Relaxed point defects in SbAs2P9Ga12 (I222)

Each is one defect in a periodic cell, named by the atoms that it adds and removes. Nearby atoms may have rearranged, and its site needn't be the most stable one. Unless it was free, the lattice is the bulk crystal's, which may come from another functional.

One Sb vacancy (As4Ga24P18Sb, charge -2, atomic moments summing to 0.6 μB), relaxed in r2SCAN+rVV10:
47
Lattice="2.7642 -5.5156 8.2919 -2.7642 -5.5156 -8.2919 11.0569 0 0" pbc="T T T"
P 5.527 -5.479 -5.546
P 0.006 -5.554 -5.425
Ga 4.192 -6.872 -4.208
Ga 6.909 -4.14 -4.216
Ga -1.346 -7.012 -4.12
Ga 1.327 -4.055 -4.099
P 5.568 -8.217 -2.822
P 5.51 -2.802 -2.817
As 2.735 -5.534 -2.746
As 8.323 -5.511 -2.749
P -0.059 -8.443 -2.636
P 0.041 -2.613 -2.644
Ga 4.081 -9.505 -1.512
Ga 6.99 -1.485 -1.539
Ga 1.311 -6.976 -1.334
Ga 6.922 -6.924 -1.343
Ga 4.147 -4.1 -1.343
Ga 9.736 -4.074 -1.345
Ga 9.699 -10.114 -1.154
Ga 1.341 -0.951 -1.091
Sb 5.53 -11.022 -0.002
P 2.72 -8.315 0.009
P 8.345 -8.331 -0.006
P 0.002 -5.511 -0.007
P 5.525 -5.514 -0.008
P 2.72 -2.7 0.015
P 8.33 -2.715 -0.022
Ga 9.736 -0.929 1.036
Ga 1.337 -10.118 1.118
Ga 9.758 -6.972 1.334
Ga 4.137 -6.918 1.321
Ga 1.331 -4.082 1.342
Ga 6.919 -4.106 1.317
Ga 6.982 -9.513 1.512
Ga 4.075 -1.481 1.538
P 11.114 -8.439 2.628
P 11.031 -2.618 2.63
As 2.745 -5.509 2.743
As 8.317 -5.538 2.736
P 5.486 -8.214 2.798
P 5.556 -2.804 2.8
Ga 12.415 -7.013 4.106
Ga 9.745 -4.045 4.074
Ga 6.873 -6.893 4.194
Ga 4.164 -4.135 4.207
P 11.053 -5.556 5.411
P 5.532 -5.487 5.533

One Sb vacancy (As4Ga24P18Sb, charge -4, atomic moments summing to 0.6 μB), loosely relaxed in r2SCAN+rVV10:
47
Lattice="2.7642 -5.5156 8.2919 -2.7642 -5.5156 -8.2919 11.0569 0 0" pbc="T T T"
P 5.574 -5.507 -5.561
P -0.034 -5.533 -5.508
Ga 4.207 -6.855 -4.212
Ga 1.3 -4.104 -4.164
Ga 6.883 -4.122 -4.196
Ga -1.312 -6.985 -4.143
P 5.548 -8.235 -2.805
As 2.745 -5.515 -2.758
P 5.51 -2.776 -2.785
P -0.021 -8.373 -2.696
As 8.308 -5.521 -2.749
P 0.023 -2.685 -2.732
Ga 4.031 -9.523 -1.499
Ga 7.038 -1.484 -1.505
Ga 9.731 -4.081 -1.355
Ga 1.34 -6.968 -1.341
Ga 6.916 -6.938 -1.32
Ga 4.126 -4.073 -1.323
Ga 9.97 -10.155 -1.157
Ga 1.077 -0.927 -1.132
Sb 5.534 -11.018 -0.004
P 2.683 -8.334 0.035
P 8.373 -8.335 -0.028
P 0 -5.523 -0.005
P 5.519 -5.5 -0.006
P 2.668 -2.69 -0.008
P 8.39 -2.693 0.011
Ga 1.099 -10.144 1.1
Ga 10.001 -0.92 1.062
Ga 9.722 -6.961 1.348
Ga 4.14 -6.937 1.301
Ga 6.936 -4.082 1.292
Ga 1.332 -4.091 1.358
Ga 7.029 -9.524 1.503
Ga 4.038 -1.485 1.503
P 11.076 -8.375 2.684
As 2.752 -5.527 2.745
P 11.043 -2.683 2.712
P 5.505 -8.233 2.787
As 8.311 -5.51 2.75
P 5.558 -2.781 2.778
Ga 12.373 -6.997 4.13
Ga 9.775 -4.091 4.147
Ga 6.858 -6.873 4.199
Ga 4.184 -4.122 4.188
P 5.489 -5.514 5.543
P 11.095 -5.533 5.486

One Ga vacancy (As4Ga23P18Sb2, charge -3), loosely relaxed in r2SCAN+rVV10:
47
Lattice="2.7642 -5.5156 8.2919 -2.7642 -5.5156 -8.2919 11.0569 0 0" pbc="T T T"
P -0.112 -5.446 -5.627
P 5.547 -5.512 -5.523
Ga -1.289 -6.886 -4.227
Ga 4.182 -6.89 -4.188
Ga 1.299 -4.193 -4.235
Ga 6.925 -4.072 -4.222
P -0.006 -8.267 -2.783
P 5.531 -8.247 -2.79
As 2.759 -5.51 -2.763
As 8.297 -5.519 -2.778
P 0.004 -2.769 -2.792
P 5.519 -2.781 -2.793
Ga 4.004 -9.504 -1.462
Ga 7.017 -1.473 -1.492
Ga 9.675 -9.648 -1.383
Ga 6.881 -6.899 -1.351
Ga 9.736 -4.138 -1.364
Ga 1.377 -1.391 -1.394
Ga 1.404 -6.967 -1.326
Ga 4.179 -4.117 -1.341
P 8.302 -8.226 -0.001
P 0.004 -5.541 -0.015
P 5.524 -5.513 0
P 2.75 -2.794 -0.002
P 8.321 -2.788 -0.012
Sb 5.503 -0.016 -0.005
P 2.647 -8.37 0.061
Sb 0.304 -10.729 0.285
Ga 4.122 -6.979 1.263
Ga 1.333 -4.14 1.341
Ga 6.88 -4.117 1.342
Ga 9.757 -6.945 1.402
Ga 9.684 -1.375 1.37
Ga 7.005 -9.557 1.471
Ga 3.997 -1.459 1.552
P 11.117 -8.348 2.692
As 2.756 -5.548 2.738
P 5.506 -8.258 2.769
As 8.296 -5.512 2.76
P 5.531 -2.787 2.79
P 11.053 -2.769 2.766
Ga 12.355 -6.969 4.128
Ga 6.865 -6.907 4.173
Ga 4.154 -4.149 4.177
Ga 9.722 -4.12 4.187
P 5.515 -5.526 5.508
P 11.089 -5.512 5.514

One Ga vacancy (As4Ga23P18Sb2, charge -2, atomic moments summing to 0.6 μB), relaxed in r2SCAN+rVV10:
47
Lattice="2.7642 -5.5156 8.2919 -2.7642 -5.5156 -8.2919 11.0569 0 0" pbc="T T T"
P -0.128 -5.479 -5.627
P 5.524 -5.521 -5.503
Ga 1.285 -4.162 -4.253
Ga -1.298 -6.896 -4.215
Ga 4.16 -6.91 -4.184
Ga 6.89 -4.087 -4.207
P -0.002 -8.265 -2.78
P 5.546 -8.249 -2.802
As 2.741 -5.498 -2.787
As 8.301 -5.507 -2.782
P 5.519 -2.77 -2.776
P 0.007 -2.746 -2.771
Ga 4.013 -9.484 -1.475
Ga 7.032 -1.47 -1.479
Ga 9.684 -9.606 -1.371
Ga 6.872 -6.886 -1.362
Ga 4.176 -4.128 -1.351
Ga 9.743 -4.134 -1.355
Ga 1.453 -1.38 -1.379
Ga 1.404 -6.951 -1.339
P 2.651 -8.351 0.03
P 8.278 -8.226 -0.015
P -0.004 -5.553 -0.014
P 5.53 -5.504 -0.001
P 2.764 -2.797 0.012
P 8.347 -2.775 -0.001
Sb 0.303 -10.725 0.321
Ga 4.131 -6.976 1.253
Ga 1.323 -4.143 1.334
Ga 6.89 -4.108 1.345
Ga 9.725 -6.946 1.381
Ga 9.679 -1.375 1.431
Ga 7.002 -9.566 1.47
Ga 4.014 -1.463 1.555
P 11.056 -8.384 2.662
As 2.754 -5.556 2.719
P 5.503 -8.255 2.758
As 8.298 -5.506 2.763
P 5.522 -2.806 2.791
P 11.061 -2.777 2.776
Ga 12.378 -6.998 4.093
Ga 6.872 -6.915 4.167
Ga 4.143 -4.161 4.178
Ga 9.741 -4.129 4.196
P 5.53 -5.518 5.505
P 11.123 -5.537 5.517
Sb 8.254 -5.522 8.277

One interstitial P atom (As4Ga24P19Sb2, charge +1), loosely relaxed in r2SCAN+rVV10:
49
Lattice="2.7642 -5.5156 8.2919 -2.7642 -5.5156 -8.2919 11.0569 0 0" pbc="T T T"
P -0.056 -5.506 -5.569
P 5.537 -5.566 -5.546
Ga 4.193 -6.93 -4.164
Ga -1.391 -6.846 -4.194
Ga 1.369 -4.179 -4.227
Ga 6.861 -4.17 -4.216
P 5.385 -2.926 -2.856
P 0.07 -8.129 -2.826
As 2.763 -5.539 -2.776
P 0.036 -2.871 -2.8
P 5.55 -8.232 -2.697
As 8.275 -5.482 -2.748
Ga 1.558 -1.577 -1.574
Ga 4.027 -9.568 -1.467
Ga 6.817 -1.74 -1.517
Ga 9.596 -8.81 -1.31
Ga 1.372 -6.838 -1.324
Ga 6.803 -6.773 -1.312
Ga 4.121 -4.176 -1.325
Ga 9.713 -4.134 -1.32
P 2.745 -8.217 -0.02
P 0.018 -5.471 0.027
P 8.257 -2.869 0.025
P 2.765 -2.817 0.014
Sb 0.081 -0.246 0.015
Sb 5.532 -0.032 -0.035
P 5.467 -5.477 0.051
P 8.219 -7.847 0.23
Ga 7.059 -9.567 1.416
Ga 1.422 -9.517 1.408
Ga 4.185 -6.938 1.361
Ga 1.355 -4.12 1.39
Ga 6.839 -4.14 1.42
Ga 9.768 -6.698 1.523
Ga 4.042 -1.471 1.477
Ga 9.59 -1.629 1.577
P 5.524 -8.296 2.749
P 11.019 -8.28 2.748
As 2.757 -5.551 2.767
P 5.492 -2.769 2.822
As 8.286 -5.434 2.913
P 11.075 -2.865 2.91
Ga 1.441 -7.068 4.117
Ga 6.851 -6.944 4.158
Ga 4.151 -4.17 4.188
Ga 9.734 -4.151 4.367
P 10.956 -5.91 5.42
P 5.531 -5.526 5.488
P 11.612 -5.335 7.396

One interstitial P atom (As4Ga24P19Sb2, charge +3), loosely relaxed in r2SCAN+rVV10:
49
Lattice="2.7642 -5.5156 8.2919 -2.7642 -5.5156 -8.2919 11.0569 0 0" pbc="T T T"
Sb -2.713 -5.527 -8.266
P 0.008 -5.495 -5.572
P 5.506 -5.51 -5.555
Ga -1.398 -6.839 -4.257
Ga 4.126 -6.894 -4.227
Ga 6.891 -4.173 -4.199
Ga 1.323 -4.144 -4.164
P 0.164 -8.065 -2.97
P 5.436 -2.861 -2.871
P 5.464 -8.241 -2.838
As 2.779 -5.491 -2.794
As 8.271 -5.54 -2.758
P -0.014 -2.818 -2.758
Ga 9.943 -9.388 -1.698
Ga 3.988 -9.492 -1.522
Ga 6.859 -1.677 -1.537
Ga 1.511 -1.519 -1.535
Ga 6.81 -6.946 -1.414
Ga 9.689 -4.151 -1.352
Ga 1.389 -6.83 -1.348
Ga 4.18 -4.163 -1.337
P 8.247 -10.656 -0.359
Sb 5.465 -11.001 -0.035
P 8.256 -8.328 -0.028
P 2.752 -8.181 -0.014
P 5.541 -5.543 -0.007
P 11.032 -5.53 -0.019
P 2.744 -2.826 -0.012
P 8.275 -2.817 -0.014
Ga 4.146 -6.855 1.341
Ga 6.867 -4.16 1.342
Ga 1.291 -4.132 1.343
Ga 9.783 -6.952 1.374
Ga 1.508 -9.463 1.498
Ga 4.021 -1.54 1.483
Ga 9.575 -1.544 1.509
Ga 6.818 -9.489 1.673
As 8.301 -5.564 2.733
P 5.541 -2.789 2.734
P 11.069 -8.249 2.846
As 2.721 -5.481 2.757
P 11.047 -2.806 2.812
P 5.404 -8.153 2.861
Ga 4.21 -4.14 4.108
Ga 1.425 -6.928 4.222
Ga 6.868 -6.866 4.186
Ga 9.637 -4.115 4.191
P 5.513 -5.493 5.497
P 11.024 -5.492 5.6

One interstitial P atom (As4Ga24P19Sb2, charge -1), loosely relaxed in r2SCAN+rVV10:
49
Lattice="2.7642 -5.5156 8.2919 -2.7642 -5.5156 -8.2919 11.0569 0 0" pbc="T T T"
P 5.512 -5.58 -5.491
P 0.049 -5.539 -5.527
Ga 3.968 -6.913 -4.323
Ga -1.307 -6.914 -4.202
Ga 1.362 -4.121 -4.192
Ga 6.857 -4.181 -4.135
P 0.004 -8.276 -2.793
As 2.682 -5.499 -2.771
As 8.371 -5.505 -2.776
P 0.056 -2.842 -2.754
P 5.538 -2.811 -2.77
P 4.684 -7.764 -2.368
P 6.528 -8.84 -2.28
Ga 1.516 -1.575 -1.468
Ga 7.036 -1.463 -1.514
Ga 3.664 -9.57 -1.412
Ga 9.636 -9.584 -1.438
Ga 4.246 -4.237 -1.377
Ga 1.295 -6.907 -1.321
Ga 9.725 -4.117 -1.333
Ga 7.243 -6.934 -1.218
Sb 5.519 -10.905 -0.138
P 5.627 -5.629 -0.05
P 11.038 -5.51 0.021
P 2.852 -2.861 -0.047
P 8.268 -2.818 -0.004
Sb 0.052 -0.066 0.022
P 8.55 -8.251 0.202
P 2.576 -8.24 0.162
Ga 4.231 -6.967 1.309
Ga 6.862 -4.188 1.331
Ga 1.406 -4.146 1.279
Ga 4.105 -1.445 1.362
Ga 7.06 -9.57 1.474
Ga 9.857 -6.891 1.522
Ga 9.569 -1.516 1.471
Ga 1.399 -9.599 1.616
As 2.781 -5.568 2.706
P 5.452 -2.836 2.678
P 11.161 -2.775 2.684
P 5.574 -8.268 2.787
As 8.337 -5.48 2.812
P 11.083 -8.282 2.949
Ga 4.135 -4.159 4.138
Ga 9.99 -4.212 4.069
Ga 1.504 -6.983 4.233
Ga 6.926 -6.911 4.2
P 5.443 -5.595 5.463
P 11.234 -5.613 5.498

One interstitial P atom (As4Ga24P19Sb2, charge -3), loosely relaxed in r2SCAN+rVV10:
49
Lattice="2.7642 -5.5156 8.2919 -2.7642 -5.5156 -8.2919 11.0569 0 0" pbc="T T T"
Sb 8.266 -5.497 -8.263
P -0.016 -5.498 -5.467
P 5.456 -5.439 -5.455
Ga 1.328 -4.059 -4.181
Ga 6.927 -4.129 -4.165
Ga 9.634 -6.861 -4.143
Ga 4.174 -6.969 -3.943
P 6.381 -7.734 -3.646
P -0.034 -2.737 -2.786
P 5.571 -2.736 -2.792
P 0.01 -8.185 -2.736
As 2.708 -5.399 -2.745
As 8.279 -5.463 -2.637
Ga 9.56 -9.533 -1.499
P 4.276 -8.014 -1.55
Ga 6.603 -7.016 -1.37
Ga 4.227 -4.071 -1.363
Ga 1.452 -1.504 -1.432
Ga 7.076 -1.527 -1.357
Ga 1.296 -6.792 -1.287
Ga 9.723 -4.075 -1.327
P 8.245 -8.186 -0.075
P 5.527 -5.413 0.049
P 11.052 -5.421 0.038
P 2.828 -2.769 0.002
P 2.754 -8.023 0.075
P 8.368 -2.794 0.11
Sb 5.558 -0.095 0.122
Ga 9.715 -6.901 1.292
Ga 1.538 -9.544 1.444
Ga 7.045 -9.513 1.446
Ga 4.155 -6.738 1.442
Ga 6.88 -4.089 1.407
Ga 1.368 -4.007 1.362
Ga 4.062 -1.508 1.605
Ga 9.602 -1.441 1.649
P 5.465 -8.262 2.699
P 11.081 -8.242 2.743
As 8.251 -5.606 2.711
As 2.732 -5.41 2.84
P 11.096 -2.796 2.829
P 5.556 -2.786 2.915
Ga 6.828 -7.002 4.099
Ga 12.382 -6.875 4.182
Ga 4.179 -4.107 4.289
Ga 9.15 -4.512 4.668
P 5.452 -5.676 5.455
P 11.04 -5.558 5.555
Ga 7.37 -4.682 6.254

One interstitial P atom (As4Ga24P19Sb2, charge +2, atomic moments summing to 0.6 μB), loosely relaxed in r2SCAN+rVV10:
49
Lattice="2.7642 -5.5156 8.2919 -2.7642 -5.5156 -8.2919 11.0569 0 0" pbc="T T T"
P -0.044 -5.516 -5.55
P 5.535 -5.548 -5.538
Ga -1.392 -6.858 -4.188
Ga 4.175 -6.915 -4.18
Ga 1.364 -4.167 -4.213
Ga 6.883 -4.177 -4.204
P 0.094 -8.153 -2.854
P 5.403 -2.922 -2.863
As 2.766 -5.524 -2.781
P 0.027 -2.85 -2.789
P 5.514 -8.228 -2.727
As 8.281 -5.501 -2.742
Ga 1.543 -1.55 -1.571
Ga 4.016 -9.56 -1.477
Ga 6.793 -1.722 -1.504
Ga 9.758 -8.95 -1.279
Ga 1.383 -6.841 -1.333
Ga 6.814 -6.822 -1.335
Ga 4.13 -4.17 -1.32
Ga 9.719 -4.138 -1.332
P 2.753 -8.211 -0.014
P 0.012 -5.492 0.009
P 5.492 -5.493 0.038
P 8.265 -2.863 0.012
P 2.747 -2.81 0.01
Sb 0.09 -0.123 0.01
Sb 5.496 -0.022 -0.021
P 8.23 -7.988 0.168
Ga 4.19 -6.926 1.357
Ga 1.345 -4.134 1.37
Ga 6.838 -4.14 1.409
Ga 6.997 -9.576 1.475
Ga 1.475 -9.463 1.493
Ga 9.771 -6.767 1.468
Ga 4.026 -1.492 1.483
Ga 9.572 -1.598 1.564
P 5.509 -8.276 2.768
P 11.031 -8.251 2.798
As 2.758 -5.538 2.755
P 5.502 -2.77 2.805
As 8.288 -5.477 2.854
P 11.079 -2.842 2.866
Ga 1.447 -7.007 4.16
Ga 6.862 -6.939 4.16
Ga 4.181 -4.179 4.159
Ga 9.683 -4.108 4.303
P 10.965 -5.789 5.456
P 5.541 -5.526 5.482
P 11.464 -5.435 7.536

One interstitial P atom (As4Ga24P19Sb2, charge -2, atomic moments summing to 0.5 μB), loosely relaxed in r2SCAN+rVV10:
49
Lattice="2.7642 -5.5156 8.2919 -2.7642 -5.5156 -8.2919 11.0569 0 0" pbc="T T T"
Sb 8.262 -5.522 -8.227
P 5.44 -5.449 -5.467
P -0.045 -5.523 -5.44
Ga 6.915 -4.151 -4.16
Ga 1.312 -4.072 -4.166
Ga 9.617 -6.909 -4.102
Ga 4.091 -6.904 -3.981
P 6.263 -7.638 -3.525
P 5.555 -2.776 -2.776
P -0.004 -2.72 -2.768
P -0.003 -8.229 -2.724
As 2.668 -5.405 -2.709
As 8.279 -5.475 -2.627
Ga 9.558 -9.562 -1.462
P 4.302 -7.949 -1.54
Ga 1.491 -1.462 -1.429
Ga 7.036 -1.536 -1.37
Ga 6.627 -6.972 -1.271
Ga 1.292 -6.853 -1.267
Ga 4.207 -4.092 -1.335
Ga 9.746 -4.074 -1.33
P 8.246 -8.2 -0.051
P 11.038 -5.46 0.04
P 2.798 -2.778 0.019
Sb 5.522 -0.048 0.037
P 2.744 -8.096 0.093
P 5.503 -5.407 0.103
P 8.346 -2.807 0.085
Ga 9.702 -6.915 1.314
Ga 7.022 -9.535 1.434
Ga 1.368 -4.082 1.352
Ga 6.869 -4.072 1.421
Ga 1.508 -9.557 1.493
Ga 4.138 -6.789 1.452
Ga 4.038 -1.475 1.563
Ga 9.552 -1.471 1.64
P 5.476 -8.279 2.721
As 8.243 -5.601 2.727
P 11.063 -8.246 2.775
P 11.073 -2.859 2.812
As 2.728 -5.44 2.85
P 5.532 -2.752 2.889
Ga 6.838 -7.021 4.131
Ga 12.391 -6.897 4.205
Ga 9.585 -4.305 4.264
Ga 4.18 -4.108 4.264
P 5.518 -5.619 5.45
P 11.048 -5.572 5.564
Ga 7.503 -4.532 6.093

One interstitial As atom (As5Ga24P18Sb2, charge +1), relaxed in r2SCAN+rVV10:
49
Lattice="2.7642 -5.5156 8.2919 -2.7642 -5.5156 -8.2919 11.0569 0 0" pbc="T T T"
Sb 2.63 -5.503 -8.233
P 5.441 -5.578 -5.571
P -0.013 -5.511 -5.48
Ga 1.543 -4.244 -4.254
Ga 4.155 -6.957 -4.213
Ga -1.404 -6.907 -4.21
Ga 6.733 -4.25 -4.191
P -0.016 -8.257 -2.861
P 5.512 -8.244 -2.849
As 2.803 -5.62 -2.767
As 8.278 -5.51 -2.806
P 5.428 -2.817 -2.805
P 0.442 -2.967 -2.629
Ga 9.583 -9.616 -1.614
Ga 4.053 -9.523 -1.527
Ga 9.7 -4.046 -1.458
Ga 1.282 -6.919 -1.385
Ga 6.859 -6.921 -1.437
Ga 4.153 -4.172 -1.358
Ga 6.81 -1.494 -1.399
Ga 1.686 -1.466 -1.341
P 8.251 -8.29 -0.149
P 2.767 -8.19 -0.063
P 5.562 -5.53 -0.084
P 10.996 -5.493 -0.095
P 8.267 -2.778 -0.058
P 2.824 -2.873 0.108
Ga 9.562 -6.835 1.143
Ga 4.269 -6.923 1.249
Ga 1.238 -4.16 1.318
Ga 6.846 -4.122 1.278
Ga 1.572 -9.555 1.419
Ga 7.017 -9.569 1.403
Ga 9.546 -1.476 1.428
Ga 4.022 -1.511 1.574
As 10.824 -8.313 2.598
As 2.884 -5.45 2.622
P 5.568 -8.258 2.714
As 8.217 -5.531 2.674
P 11.016 -2.774 2.739
P 5.551 -2.797 2.765
Ga 9.574 -4.08 4.052
Ga 2.289 -6.999 4.249
Ga 6.865 -6.914 4.153
Ga 4.216 -4.105 4.163
P 11.224 -7.431 4.711
P 5.547 -5.508 5.49
P 10.751 -5.451 5.501
Sb 2.773 -5.52 8.253

One interstitial As atom (As5Ga24P18Sb2, charge +3), loosely relaxed in r2SCAN+rVV10:
49
Lattice="2.7642 -5.5156 8.2919 -2.7642 -5.5156 -8.2919 11.0569 0 0" pbc="T T T"
Sb -2.666 -5.522 -8.275
P 0.003 -5.501 -5.556
P 5.505 -5.508 -5.58
Ga 4.122 -6.898 -4.233
Ga -1.378 -6.837 -4.217
Ga 6.897 -4.153 -4.224
Ga 1.326 -4.149 -4.166
P 0.14 -8.103 -2.93
P 5.423 -2.866 -2.891
P 5.475 -8.232 -2.836
As 2.775 -5.5 -2.792
As 8.261 -5.523 -2.761
P -0.014 -2.808 -2.78
Ga 9.846 -9.401 -1.679
Ga 6.827 -1.642 -1.581
Ga 1.516 -1.532 -1.551
Ga 3.977 -9.479 -1.536
Ga 6.816 -6.932 -1.405
Ga 9.694 -4.127 -1.366
Ga 1.37 -6.837 -1.347
Ga 4.179 -4.168 -1.343
As 8.293 -10.847 -0.168
P 8.279 -8.275 -0.015
P 2.752 -8.175 -0.016
P 5.548 -5.526 -0.01
P 11.023 -5.513 -0.025
P 2.748 -2.829 -0.024
P 8.278 -2.784 -0.019
Ga 4.154 -6.849 1.331
Ga 1.311 -4.142 1.325
Ga 6.858 -4.132 1.347
Ga 9.766 -6.927 1.367
Ga 1.522 -9.465 1.505
Ga 4.006 -1.537 1.484
Ga 6.794 -9.45 1.63
Ga 9.662 -1.587 1.557
As 2.728 -5.491 2.742
As 8.3 -5.534 2.73
P 5.524 -2.784 2.742
P 11.067 -8.242 2.814
P 11.099 -2.838 2.849
P 5.399 -8.144 2.862
Ga 4.193 -4.141 4.113
Ga 1.411 -6.926 4.194
Ga 6.872 -6.851 4.172
Ga 9.643 -4.125 4.204
P 5.511 -5.491 5.49
P 11.042 -5.524 5.55
Sb 8.177 -5.496 8.258

One interstitial As atom (As5Ga24P18Sb2, charge -1), loosely relaxed in r2SCAN+rVV10:
49
Lattice="2.7642 -5.5156 8.2919 -2.7642 -5.5156 -8.2919 11.0569 0 0" pbc="T T T"
Sb 8.284 -5.513 -8.279
P -0.014 -5.483 -5.528
P 5.457 -5.507 -5.515
Ga 3.891 -6.826 -4.386
Ga -1.366 -6.856 -4.197
Ga 1.299 -4.061 -4.198
Ga 6.794 -4.129 -4.129
P -0.057 -8.214 -2.783
As 8.309 -5.451 -2.771
As 2.62 -5.435 -2.775
P 5.473 -2.76 -2.769
P 0.002 -2.797 -2.745
As 4.632 -7.641 -2.342
P 6.548 -8.842 -2.239
Ga 1.453 -1.518 -1.463
Ga 6.98 -1.423 -1.514
Ga 3.611 -9.549 -1.374
Ga 9.559 -9.52 -1.441
Ga 4.194 -4.191 -1.372
Ga 1.24 -6.848 -1.315
Ga 9.669 -4.068 -1.323
Ga 7.188 -6.879 -1.207
Sb 5.481 -10.865 -0.123
P 2.791 -2.81 -0.054
P 5.579 -5.565 -0.028
P 10.984 -5.456 0.033
P 8.214 -2.766 0.002
P 2.519 -8.184 0.172
P 8.5 -8.181 0.216
Ga 4.171 -6.902 1.322
Ga 1.352 -4.087 1.284
Ga 6.804 -4.12 1.346
Ga 4.032 -1.39 1.354
Ga 7.001 -9.495 1.472
Ga 9.803 -6.828 1.543
Ga 9.519 -1.455 1.462
Ga 1.333 -9.541 1.621
As 2.719 -5.513 2.719
P 5.372 -2.776 2.672
P 11.103 -2.716 2.686
P 5.516 -8.205 2.795
As 8.28 -5.413 2.822
P 11.024 -8.228 2.962
Ga 9.942 -4.154 4.073
Ga 4.073 -4.097 4.149
Ga 1.454 -6.943 4.246
Ga 6.868 -6.847 4.207
P 11.179 -5.573 5.501
P 5.38 -5.536 5.471

One interstitial As atom (As5Ga24P18Sb2, charge -3), loosely relaxed in r2SCAN+rVV10:
49
Lattice="2.7642 -5.5156 8.2919 -2.7642 -5.5156 -8.2919 11.0569 0 0" pbc="T T T"
Sb 8.267 -5.498 -8.26
P -0.027 -5.497 -5.459
P 5.471 -5.413 -5.476
Ga 1.317 -4.061 -4.169
Ga 9.641 -6.865 -4.139
Ga 6.91 -4.106 -4.147
Ga 4.192 -6.925 -4.031
P 6.391 -7.766 -3.674
As 2.707 -5.405 -2.753
P -0.04 -2.734 -2.781
P 5.556 -2.731 -2.778
P 0.009 -8.183 -2.724
As 8.297 -5.438 -2.651
As 4.333 -7.985 -1.611
Ga 9.564 -9.541 -1.499
Ga 6.697 -6.968 -1.392
Ga 4.218 -4.078 -1.357
Ga 1.449 -1.506 -1.428
Ga 7.081 -1.53 -1.355
Ga 1.309 -6.806 -1.267
Ga 9.73 -4.067 -1.309
P 8.262 -8.188 -0.075
P 5.531 -5.419 0.044
P 11.056 -5.42 0.042
P 2.817 -2.774 0.006
P 2.694 -8.052 0.145
P 8.362 -2.802 0.119
Sb 5.557 -0.104 0.126
Ga 9.72 -6.897 1.293
Ga 7.03 -9.498 1.434
Ga 4.149 -6.754 1.434
Ga 6.861 -4.089 1.408
Ga 1.367 -4.017 1.377
Ga 1.489 -9.539 1.495
Ga 4.043 -1.506 1.602
Ga 9.603 -1.443 1.639
P 5.456 -8.27 2.704
As 8.241 -5.612 2.695
P 11.054 -8.228 2.776
As 2.745 -5.411 2.846
P 11.093 -2.786 2.834
P 5.546 -2.777 2.907
Ga 6.823 -7.006 4.091
Ga 12.388 -6.869 4.188
Ga 4.183 -4.096 4.3
Ga 9.156 -4.54 4.649
P 5.445 -5.686 5.45
P 11.046 -5.561 5.557
Ga 7.39 -4.75 6.235

One interstitial As atom (As5Ga24P18Sb2, charge +2, atomic moments summing to 0.6 μB), loosely relaxed in r2SCAN+rVV10:
49
Lattice="2.7642 -5.5156 8.2919 -2.7642 -5.5156 -8.2919 11.0569 0 0" pbc="T T T"
P 0.003 -5.51 -5.56
P 5.53 -5.551 -5.396
Ga -1.371 -6.859 -4.223
Ga 1.312 -4.156 -4.159
Ga 4.125 -6.949 -4.148
Ga 6.923 -4.146 -4.149
P 0.12 -8.137 -2.918
P 5.47 -2.818 -2.85
P 5.511 -8.291 -2.821
As 2.756 -5.508 -2.771
P -0.03 -2.803 -2.795
As 8.305 -5.528 -2.736
Ga 9.767 -9.5 -1.768
Ga 6.942 -1.544 -1.61
Ga 3.991 -9.487 -1.513
Ga 1.495 -1.525 -1.542
Ga 6.816 -6.926 -1.421
Ga 4.18 -4.144 -1.364
Ga 1.344 -6.852 -1.344
Ga 9.707 -4.117 -1.332
As 8.125 -10.595 -0.066
P 8.294 -8.223 -0.057
P 2.748 -8.179 -0.021
P 5.535 -5.522 -0.046
P 11.037 -5.514 -0.002
P 2.753 -2.819 -0.027
P 8.269 -2.772 -0.023
Ga 4.165 -6.851 1.303
Ga 1.325 -4.127 1.338
Ga 6.861 -4.136 1.304
Ga 1.509 -9.527 1.449
Ga 9.762 -6.937 1.377
Ga 4.019 -1.555 1.511
Ga 9.605 -1.495 1.51
Ga 6.832 -9.547 1.828
As 2.758 -5.496 2.729
As 8.28 -5.536 2.7
P 11.068 -8.299 2.777
P 5.546 -2.805 2.754
P 11.071 -2.783 2.787
P 5.395 -8.139 2.871
Ga 1.393 -6.941 4.115
Ga 4.204 -4.15 4.129
Ga 9.671 -4.14 4.116
Ga 6.893 -6.855 4.18
P 11.055 -5.533 5.383
P 5.526 -5.503 5.503
Sb 2.808 -5.509 8.252
Sb 8.182 -5.505 8.275

One interstitial As atom (As5Ga24P18Sb2, charge -2, atomic moments summing to 0.5 μB), loosely relaxed in r2SCAN+rVV10:
49
Lattice="2.7642 -5.5156 8.2919 -2.7642 -5.5156 -8.2919 11.0569 0 0" pbc="T T T"
Sb 8.249 -5.509 -8.236
P 5.456 -5.414 -5.502
P -0.046 -5.51 -5.426
Ga 1.311 -4.061 -4.153
Ga 4.103 -6.854 -4.072
Ga 9.635 -6.917 -4.109
Ga 6.897 -4.139 -4.14
P 6.252 -7.666 -3.559
P 5.538 -2.772 -2.766
P -0.021 -2.716 -2.759
P 0 -8.217 -2.709
As 2.668 -5.411 -2.718
As 8.313 -5.453 -2.648
As 4.369 -7.929 -1.609
Ga 9.555 -9.556 -1.469
Ga 1.475 -1.474 -1.417
Ga 7.043 -1.548 -1.365
Ga 6.734 -6.91 -1.309
Ga 4.204 -4.106 -1.329
Ga 9.753 -4.071 -1.307
Ga 1.312 -6.869 -1.243
P 8.267 -8.19 -0.052
P 11.047 -5.459 0.042
P 2.8 -2.789 0.014
P 5.515 -5.418 0.101
P 8.352 -2.81 0.098
Sb 5.52 -0.073 0.057
P 2.689 -8.146 0.155
Ga 9.71 -6.907 1.323
Ga 7.01 -9.511 1.414
Ga 4.123 -6.811 1.431
Ga 1.376 -4.086 1.358
Ga 6.851 -4.064 1.425
Ga 1.458 -9.552 1.545
Ga 4.012 -1.479 1.569
Ga 9.568 -1.469 1.635
P 5.466 -8.282 2.71
As 8.236 -5.598 2.725
P 11.032 -8.236 2.817
As 2.748 -5.433 2.849
P 11.086 -2.859 2.805
P 5.513 -2.75 2.886
Ga 6.829 -7.027 4.121
Ga 12.396 -6.882 4.209
Ga 9.588 -4.31 4.259
Ga 4.179 -4.099 4.282
P 5.49 -5.651 5.446
P 11.045 -5.574 5.569
Ga 7.475 -4.629 6.114
